Relaxed crystal structures

Cu2Ga2Te3S (C2), relaxed in HSE06:
{"group": "C2", "cell": {"a": 12.94, "b": 5.911, "c": 5.877, "beta": 116.12}, "sites": [["Cu", "4c", 0.1133, 0, 0.8359], ["Ga", "4c", 0.1195, 0.4561, 0.3864], ["Te", "2a", 0, 0.7251, 0], ["Te", "4c", 0.2498, 0.7215, 0.7613], ["S", "2b", 0, 0.2321, 0.5]]}

Ho2C2Te (C2/c), relaxed in HSE06:
{"group": "C2/c", "cell": {"a": 14.028, "b": 4.089, "c": 6.974, "beta": 101.86}, "sites": [["Ho", "8f", 0.1531, 0.1781, 0.139], ["C", "8f", 0.23, 0.374, 0.5365], ["Te", "4e", 0, 0.7046, 0.25]]}

Ho2C2Te (C2/m), relaxed in HSE06:
{"group": "C2/m", "cell": {"a": 7.251, "b": 3.851, "c": 8.142, "beta": 121.79}, "sites": [["Ho", "4i", 0.4808, 0, 0.1958], ["C", "4i", 0.1068, 0, 0.0454], ["Te", "2c", 0, 0, 0.5]]}

Cu2ZnSiTeSe3 (Cm), relaxed in HSE06:
{"group": "Cm", "cell": {"a": 8.052, "b": 7.954, "c": 6.94, "beta": 124.88}, "sites": [["Cu", "4b", 0, 0.2349, 0], ["Zn", "2a", 0.4963, 0, 0.4796], ["Si", "2a", 0.9788, 0, 0.4797], ["Te", "2a", 0.3583, 0, 0.7459], ["Se", "2a", 0.8731, 0, 0.7255], ["Se", "4b", 0.3666, 0.2661, 0.2377]]}

Cu2ZnSiTeSe3 (P1), relaxed in HSE06:
{"group": "P1", "cell": {"a": 5.709, "b": 5.726, "c": 6.856, "alpha": 65.83, "beta": 65.69, "gamma": 89.73}, "sites": [["Cu", "1a", 0, 0, 0], ["Cu", "1a", 0.7333, 0.2624, 0.523], ["Zn", "1a", 0.2624, 0.739, 0.5182], ["Si", "1a", 0.5189, 0.519, 0.0023], ["Te", "1a", 0.1338, 0.1457, 0.2564], ["Se", "1a", 0.6325, 0.6263, 0.2451], ["Se", "1a", 0.3946, 0.866, 0.7676], ["Se", "1a", 0.862, 0.3901, 0.7673]]}

AgMg2AlTe4 (I-42m), relaxed in HSE06:
{"group": "I-42m", "cell": {"a": 6.44, "c": 12.46}, "sites": [["Ag", "2a", 0, 0, 0], ["Mg", "4d", 0, 0.5, 0.25], ["Al", "2b", 0, 0, 0.5], ["Te", "8i", 0.2364, 0.2364, 0.3793]]}

AgMg2AlTe4 (I-4), relaxed in HSE06:
{"group": "I-4", "cell": {"a": 6.359, "c": 12.774}, "sites": [["Mg", "2a", 0, 0, 0], ["Mg", "2c", 0, 0.5, 0.25], ["Ag", "2d", 0, 0.5, 0.75], ["Al", "2b", 0, 0, 0.5], ["Te", "8g", 0.2612, 0.2638, 0.1202]]}
